Relaxed structures from a DFT study of interstitial H near the interface of monoclinic ZrO2(001) on amorphous SiO2

They can include metastable forms and reference structures, such as a clean host or a free molecule. Learned potentials proposed many of the starting structures, and made any amorphous part.

A periodic cell (HO356Si78Zr100, net moment 1 μB), relaxed in HSE06:
535
Lattice="11.6852 11.6515 0 -11.4247 11.6515 0 0 0 26.6745" pbc="T T T"
O 0.556 4.131 0.091
O 2.897 8.719 0.127
O -3.533 8.904 0.121
O 8.023 8.911 0.128
O -8.061 11.431 0.106
O 3.491 11.43 0.107
O 0.675 15.781 0.097
O 3.026 20.37 0.133
O -0.944 1.859 0.151
O 1.191 6.815 0.237
O -0.817 13.501 0.151
O 1.315 18.471 0.24
O -5.186 15.844 0.354
O 6.371 15.843 0.356
O 0.599 9.39 0.531
O -8.616 13.961 0.544
O 2.935 13.96 0.543
O 0.728 21.046 0.537
O -1.82 5.358 0.556
O -1.692 17.013 0.563
Zr -5.792 11.496 0.677
Zr 5.76 11.497 0.686
O -3.906 11.932 0.655
O 7.646 11.935 0.66
O -6.091 7.095 0.824
O 5.471 7.092 0.828
Zr 3.549 6.835 1.016
Zr -1.466 9.085 1.004
Zr 3.674 18.486 1.022
Zr -1.335 20.739 1.011
Zr 0.812 2.26 1.277
Zr -3.714 4.523 1.285
Zr 0.939 13.911 1.277
Zr -3.588 16.175 1.287
Zr -2.225 12.452 1.441
Zr 9.331 12.452 1.442
Zr -6.638 14.877 1.429
Zr 4.917 14.877 1.429
Zr 0.144 5.645 1.62
Zr -9.115 10.196 1.588
Zr 2.438 10.194 1.584
Zr 0.271 17.298 1.625
Zr -4.686 8.058 1.694
Zr 6.872 8.059 1.701
O 3.674 4.934 1.801
O -10.206 11.984 1.821
O 1.347 11.983 1.82
O 3.807 16.585 1.805
O -5.636 9.822 1.909
O 5.92 9.821 1.913
O -3.035 14.366 1.852
O 8.522 14.366 1.855
O -0.816 7.425 2.048
O -0.687 19.079 2.054
O -1.354 10.795 2.435
O 10.202 10.796 2.441
O -5.915 13.131 2.394
O 5.639 13.131 2.396
O -3.755 6.226 2.492
O -3.622 17.877 2.502
O 0.917 3.827 2.584
O -8.243 8.458 2.613
O 3.313 8.457 2.61
O 1.046 15.478 2.586
O -2.854 8.738 2.747
O -0.629 1.765 2.787
O 1.741 6.331 2.835
O 8.701 8.739 2.752
O -7.653 11.058 2.82
O 3.902 11.059 2.817
O -0.5 13.417 2.787
O 1.874 17.982 2.835
O -5.059 15.702 2.871
O 6.498 15.699 2.873
O -1.138 5.174 3.262
O 1.26 9.831 3.299
O -3.223 12.225 3.323
O 8.332 12.225 3.321
O -7.86 14.534 3.267
O 3.692 14.532 3.266
O -1.003 16.829 3.272
O 1.392 21.484 3.303
O -5.616 7.658 3.527
O 5.943 7.661 3.534
Zr 2.659 4.664 3.744
Zr -11.198 11.667 3.704
Zr 0.354 11.665 3.703
Zr -4.214 13.975 3.739
Zr 7.344 13.974 3.74
Zr 2.787 16.312 3.745
Zr -1.973 7.041 3.751
Zr -6.667 9.44 3.785
Zr 4.888 9.44 3.786
Zr -1.844 18.694 3.759
Zr -2.811 10.399 4.125
Zr 8.746 10.402 4.129
Zr -7.416 12.727 4.057
Zr 4.137 12.726 4.056
Zr -0.603 3.398 4.195
Zr -5.18 5.752 4.203
Zr 1.793 8.017 4.162
Zr -0.476 15.048 4.199
Zr -5.047 17.403 4.21
Zr 1.924 19.67 4.165
O 4.373 5.44 4.515
O -4.832 10.116 4.499
O 6.725 10.121 4.498
O -9.464 12.449 4.452
O 2.089 12.447 4.453
O -2.488 14.725 4.547
O 4.503 17.083 4.519
O -2.615 3.066 4.552
O -0.224 7.617 4.608
O -0.093 19.268 4.612
O 1.31 3.681 5.143
O -0.933 10.66 5.078
O 10.625 10.662 5.082
O -5.525 12.995 5.069
O 6.028 12.996 5.068
O 1.439 15.332 5.145
O -3.279 5.993 5.152
O -7.887 8.334 5.196
O 3.666 8.336 5.195
O -3.146 17.646 5.168
O -0.294 1.485 5.388
O 2.103 6.128 5.449
O -2.504 8.451 5.414
O -7.118 10.811 5.389
O 4.437 10.813 5.387
O -0.167 13.135 5.385
O -4.751 15.463 5.426
O 6.809 15.461 5.434
O -2.373 20.106 5.419
O 2.234 17.779 5.45
O -7.802 13.727 5.939
O 3.751 13.73 5.939
O -0.974 4.437 5.995
O 1.375 9.061 5.95
O -3.205 11.398 5.963
O 8.352 11.414 5.96
O -0.844 16.077 6.009
O 1.508 20.711 5.953
O -5.548 6.661 6.087
O 6.007 6.659 6.095
Zr 1.614 1.754 6.335
Zr -5.211 11.05 6.341
Zr 6.345 11.054 6.339
Zr 1.74 13.403 6.333
Zr -3.001 4.092 6.395
Zr 3.966 6.413 6.423
Zr -0.606 8.688 6.393
Zr -2.877 15.734 6.401
Zr 4.098 18.063 6.42
Zr -0.475 20.338 6.396
Zr -1.451 12.082 6.747
Zr 10.114 12.077 6.746
Zr -6.065 14.434 6.749
Zr 5.489 14.428 6.747
Zr 0.782 5.11 6.824
Zr -3.79 7.41 6.826
Zr -8.417 9.742 6.782
Zr 3.135 9.742 6.781
Zr 0.907 16.767 6.826
Zr -3.661 19.062 6.839
O -4.766 9.2 7.147
O 6.789 9.205 7.143
O -9.386 11.544 7.083
O 2.169 11.545 7.084
O 4.403 4.577 7.176
O -2.398 13.896 7.16
O 9.189 13.916 7.183
O 4.549 16.231 7.186
O -0.135 6.916 7.282
O -0.009 18.568 7.284
O -0.6 10.375 7.681
O -5.183 12.722 7.694
O 6.375 12.723 7.693
O -0.467 22.025 7.684
O 1.652 3.397 7.755
O -2.923 5.715 7.81
O -7.528 8.035 7.804
O 4.026 8.04 7.803
O 1.785 15.051 7.756
O -2.784 17.358 7.84
O 0.12 1.294 8.003
O -6.71 10.6 7.977
O 4.841 10.605 7.973
O 0.251 12.95 7.997
O -4.337 15.309 8.022
O 7.225 15.305 8.039
O 2.482 5.966 8.079
O -2.109 8.255 8.085
O 2.617 17.615 8.079
O -1.98 19.906 8.087
O 2.017 9.385 8.543
O 2.153 21.035 8.545
O -2.539 11.744 8.567
O 9.016 11.742 8.556
O -7.117 14.117 8.578
O 4.438 14.11 8.576
O -0.321 4.748 8.663
O -4.844 7.091 8.726
O 6.719 7.112 8.728
O -0.176 16.416 8.677
Zr -10.447 11.214 8.929
Zr 1.097 11.211 8.928
Zr 8.114 13.547 8.948
Zr 3.356 4.254 9.021
Zr -5.832 8.883 8.989
Zr 5.72 8.886 8.985
Zr -3.472 13.543 8.958
Zr 3.49 15.902 9.018
Zr -1.238 6.57 9.124
Zr -1.117 18.219 9.139
Zr -6.682 12.27 9.321
Zr 4.862 12.264 9.319
Zr 0.161 2.928 9.419
Zr -2.102 9.929 9.391
Zr 9.459 9.926 9.392
Zr 0.314 14.587 9.409
Zr -4.396 5.256 9.473
Zr 2.509 7.629 9.485
Zr -4.247 16.91 9.489
Zr 2.648 19.276 9.479
O -8.69 11.909 9.703
O 2.854 11.909 9.707
O -4.092 9.598 9.78
O 7.462 9.616 9.778
O -1.706 14.172 9.824
O -1.837 2.45 9.928
O -6.294 16.639 9.891
O 5.274 16.583 9.916
O 0.536 7.165 9.962
O 0.665 18.824 9.961
O -0.222 10.218 10.241
O -0.083 21.878 10.244
O 2.028 3.209 10.35
O -4.794 12.474 10.294
O 6.76 12.507 10.293
O 2.182 14.856 10.347
O -2.542 5.419 10.445
O -7.115 7.803 10.427
O 4.433 7.824 10.429
O -4.121 15.044 10.537
O -2.415 17.141 10.541
O 0.482 0.992 10.615
O -6.359 10.295 10.565
O 5.196 10.312 10.558
O 0.592 12.646 10.61
O 7.533 14.966 10.574
O 2.85 5.64 10.68
O 2.986 17.293 10.678
O -1.773 7.953 10.797
O -1.646 19.662 10.782
O 2.119 8.913 11.149
O -7.056 13.277 11.106
O 4.482 13.279 11.11
O 2.253 20.558 11.145
O -2.514 11.03 11.19
O 9.042 11.053 11.183
O -0.221 3.909 11.298
O -0.069 15.528 11.309
Zr -2.268 3.656 11.637
O -4.807 6.182 11.587
Zr 7.116 10.576 11.638
Zr -9.068 12.867 11.572
Zr 2.462 12.857 11.582
Zr -2.176 15.159 11.576
O -4.693 17.876 11.601
Zr 4.734 5.968 11.671
Zr -4.432 10.533 11.66
Zr 4.877 17.622 11.677
Zr 0.263 19.969 11.741
Zr 0.113 8.303 11.762
Zr -5.205 13.862 11.83
Zr 6.301 13.881 11.827
Zr -7.679 9.541 11.935
Zr 3.872 9.534 11.928
Zr -0.718 11.602 11.903
Zr 10.841 11.616 11.894
Zr 1.695 16.258 12.05
Zr 1.569 4.621 12.078
O -3.961 8.826 12.434
O 7.608 8.865 12.432
O -8.519 11.222 12.366
O 3.053 11.224 12.37
Zr -2.977 18.799 12.379
Zr -3.079 7.093 12.461
O -6.367 15.532 12.536
O 5.162 15.522 12.546
O 1.47 6.927 12.616
O 1.582 18.596 12.645
O -0.354 21.533 12.741
O -0.468 9.892 12.752
O 2.585 2.909 12.898
O 7.372 12.347 12.923
O -1.717 13.244 12.935
O 9.821 13.294 12.879
O 2.697 14.554 12.902
O -7.542 7.777 13.041
O 4.008 7.78 13.047
O -4.173 12.306 12.955
O -2.125 4.968 13.147
O -6.069 10.599 13.14
O 5.503 10.609 13.124
O 7.803 14.745 13.084
O -0.902 18.612 13.149
O -0.988 7.104 13.248
O -10.749 12.258 13.234
O 0.83 12.255 13.223
O -3.754 14.736 13.178
O 3.305 5.448 13.313
O 3.435 17.101 13.306
O -2 16.416 13.409
Si 2.727 6.937 13.626
O -6.613 13.253 13.642
Si -7.372 14.762 13.575
Si 4.156 14.759 13.591
Si 2.863 18.588 13.626
O 0.473 4.818 13.684
Si -3.131 13.321 13.723
O 4.922 13.251 13.654
Si 8.419 13.372 13.695
O 0.634 16.435 13.706
Si -0.883 5.612 13.986
H -2.717 16.151 14.003
Si -0.677 17.251 14.05
O 1.598 9.869 14.319
Si -6.375 11.709 14.276
Si 5.184 11.703 14.272
O 1.727 21.526 14.314
O -3.394 7.003 14.45
O -3.257 18.583 14.411
Si -10.739 11.329 14.541
Si 0.832 11.331 14.536
O 2.304 7.449 15.107
O 10.865 11.039 15.121
O -0.67 11.062 15.13
O 3.939 11.142 15.095
O -7.643 11.186 15.091
O -7.457 15.21 15.082
O 4.077 15.215 15.094
O 2.455 19.105 15.11
O 8.329 13.344 15.32
O 6.276 11.895 15.434
O -3.217 13.312 15.352
O -5.295 11.892 15.453
O -1.051 5.392 15.585
Si 1.639 8.847 15.591
O 9.095 9.087 15.622
O -0.82 17.1 15.647
Si 1.78 20.502 15.583
O -2.471 9.15 15.671
O -9.944 11.991 15.807
O 1.646 11.996 15.79
Si -3.107 19.316 15.832
Si -3.216 7.708 15.874
O 0.242 20.346 16.039
O 0.107 8.72 16.073
Si -1.087 9.832 16.111
Si -0.964 21.446 16.086
Si -8.636 11.189 16.344
Si 2.935 11.174 16.341
Si -4.534 13.019 16.305
Si 7.028 13.03 16.286
O -4.664 7.907 16.542
O 6.871 7.903 16.49
O -5.416 14.381 16.521
O 6.124 14.372 16.521
Si -6.812 15.229 16.546
Si 4.732 15.226 16.555
O -9.032 9.644 16.702
O 2.526 9.636 16.706
O 4.762 5.144 16.894
O 4.885 16.791 16.909
O -2.328 18.512 17.038
Si -1.181 5.854 17.125
O -2.398 6.91 17.052
Si -1.051 17.542 17.189
O -7.92 14.579 17.514
O 3.624 14.574 17.522
O 0.201 6.545 17.605
O -1.215 10.411 17.597
O 10.316 10.355 17.576
O -8.008 11.934 17.617
O 3.564 11.926 17.61
O -6.906 7.72 17.71
O 4.66 7.717 17.715
O 7.362 12.39 17.732
O 0.27 18.303 17.714
O -4.218 12.393 17.759
Si -5.407 8.348 17.887
Si 6.163 8.342 17.861
Si 4.238 6.176 18.033
O -5.195 9.939 18
O 6.389 9.931 17.977
Si 4.347 17.835 18.03
O 2.759 17.739 18.24
O -1.431 4.69 18.267
O 2.659 6.071 18.282
O -1.275 16.35 18.3
Si -8.342 13.313 18.405
Si 3.211 13.297 18.403
O 1.641 13.294 18.747
O 1.514 1.677 18.752
Si -4.481 11.155 18.797
Si 7.093 11.154 18.774
Si 1.198 6.412 18.861
Si 1.338 18.097 18.903
Si 10.147 10.681 19.135
Si -1.42 10.7 19.158
O -4.866 7.723 19.293
O 6.726 7.712 19.259
O 5.03 5.697 19.354
O -3.023 10.794 19.431
O 8.546 10.793 19.421
O 5.108 17.368 19.372
O 10.945 12.039 19.477
O -0.636 12.061 19.526
Si -0.761 4.394 19.745
O 1.25 7.784 19.693
O -7.414 13.375 19.707
O 4.135 13.362 19.709
O 0.624 5.235 19.813
Si -0.598 16.052 19.78
O 0.782 16.903 19.842
O 1.453 19.449 19.755
Si 0.385 1.465 19.895
O 6.021 11.498 19.932
Si 0.527 13.108 19.911
O -0.414 2.851 20.034
O -0.734 9.516 20.031
O -5.548 11.495 19.962
O -0.582 21.154 20.011
Si 6.204 6.463 20.142
O -0.237 14.514 20.06
Si -5.388 6.463 20.158
O -4.155 5.465 20.393
O -3.983 17.128 20.398
O -9.721 10.214 20.532
O 1.829 10.183 20.513
Si 0.707 9.002 20.575
Si 0.857 20.674 20.593
Si 4.976 12.439 20.723
Si -6.584 12.459 20.736
O -1.733 4.834 20.966
O -1.573 16.485 20.999
O -10.254 12.643 21.254
O 1.326 12.619 21.255
Si -3.193 5.008 21.606
O -6.04 6.862 21.595
O 5.534 6.87 21.571
Si -9.341 11.341 21.647
Si 2.227 11.303 21.63
O 3.83 11.625 21.572
O -7.74 11.671 21.596
O -5.602 13.424 21.565
O 5.945 13.406 21.567
Si -3.04 16.667 21.624
O 0.552 8.57 22.133
O -6.149 15.913 22.094
O 5.391 15.898 22.101
O 0.676 20.252 22.149
O 7.9 15.245 22.201
O -3.643 15.256 22.214
Si -5.154 14.686 22.445
Si 6.391 14.672 22.441
Si 5.1 5.766 22.675
O -3.204 6.19 22.741
Si 5.219 17.4 22.69
O -3.056 17.852 22.755
O -9.803 10.714 23.092
O 1.767 10.678 23.075
O 3.61 5.889 23.226
O 3.729 17.527 23.239
Si 0.782 9.422 23.488
Si 0.908 21.1 23.505
O -5.479 5.902 23.961
O -0.638 9.932 24.045
O -5.348 14.144 23.966
O 6.203 14.136 23.966
O -5.344 17.574 23.951
Si -4.068 6.651 24.052
Si -3.93 18.314 24.059
O -0.514 21.595 24.064
O -4.317 8.224 24.31
O 7.247 8.236 24.315
O -1.195 12.365 24.441
O 10.356 12.377 24.448
O -0.195 3.012 24.519
O 1.744 4.715 24.454
O -0.081 14.66 24.524
O 1.867 16.352 24.463
O -3.15 10.475 24.563
O 8.399 10.492 24.576
Si 3.256 5.211 24.663
O 1.362 8.492 24.676
O -7.87 13.118 24.679
O 3.684 13.112 24.68
Si 3.376 16.851 24.676
O 1.494 20.162 24.683
O -0.725 5.538 24.851
Si -1.632 10.863 24.89
Si 9.916 10.878 24.902
O -0.601 17.189 24.856
Si -6.589 14.11 24.982
Si 4.964 14.103 24.984
O -7.238 15.579 25.024
O 4.314 15.572 25.035
Si 0.363 4.394 25.158
Si 0.481 16.04 25.163
Si -0.348 1.637 25.308
Si -0.222 13.28 25.306
O -3.296 6.076 25.358
Si -4.165 9.475 25.351
Si 7.39 9.484 25.36
O -3.17 17.735 25.369
O 3.474 6.242 25.833
O -5.492 10.278 25.773
O 6.057 10.279 25.781
O -10.273 12.736 25.756
O 1.28 12.734 25.752
O 3.592 17.883 25.843
Si -1.763 6.258 25.855
Si -1.635 17.913 25.863
O -1.321 7.77 26.097
Si -8.638 12.762 26.067
Si 2.914 12.76 26.067
O -1.191 19.424 26.102
Si 1.4 8.298 26.277
Si 1.527 19.954 26.283
O -6.158 13.513 26.443
O 5.396 13.51 26.446
O -1.497 10.847 26.508
O 10.054 10.86 26.52
